Relaxed structures from a DFT study of a free-standing (01-11) film of 6 cation layers cut from hexagonal (P-3m1) La2O3; indexed on a 3.9 × 3.9 × 6.1 Å cell, at -2% biaxial strain, bare

They can include metastable forms, forms that only their symmetry keeps from distorting, and reference structures, such as a clean host or a free molecule. Many lattices were held, and may come from another functional. Learned potentials proposed many of the starting structures, and made any amorphous part.

A bulk crystal (La2O3), relaxed in r2SCAN+rVV10 with the lattice of the film's plane held:
{"group": "C2/m", "cell": {"a": 6.947, "b": 3.849, "c": 5.994, "beta": 91.92}, "sites": [["La", "4i", 0.1593, 0.5, 0.2443], ["O", "2a", 0, 0, 0], ["O", "4i", 0.1649, 0.5, 0.6481]]}

A film (12 La and 18 O atoms), relaxed in r2SCAN+rVV10:
30
Lattice="3.8489 0 0 1.9244 6.8261 0 0 0 31" pbc="T T F"
O 1.929 5.359 6.984
La 3.853 6.496 7.647
O 3.854 1.598 8.046
La 1.929 3.338 8.158
O 3.854 4.465 8.86
O 1.929 0.164 9.961
La 3.853 1.331 10.646
O 1.929 3.164 10.736
La 3.854 4.917 11.143
O 1.929 6.041 11.928
O 3.853 1.979 12.956
La 1.928 3.088 13.769
O 3.853 4.851 14.092
La 1.929 6.669 14.205
O 1.929 1.002 14.912
O 1.928 3.528 16.088
La 3.852 4.687 16.795
O 1.929 6.504 16.907
La 1.929 1.441 17.231
O 3.853 2.55 18.044
O 3.853 5.315 19.072
La 1.928 6.439 19.857
O 1.928 1.366 20.265
La 3.853 3.199 20.354
O 1.929 4.366 21.038
O 3.852 0.064 22.14
La 1.928 1.192 22.841
O 3.852 2.932 22.954
La 1.929 4.86 23.353
O 3.853 5.996 24.016
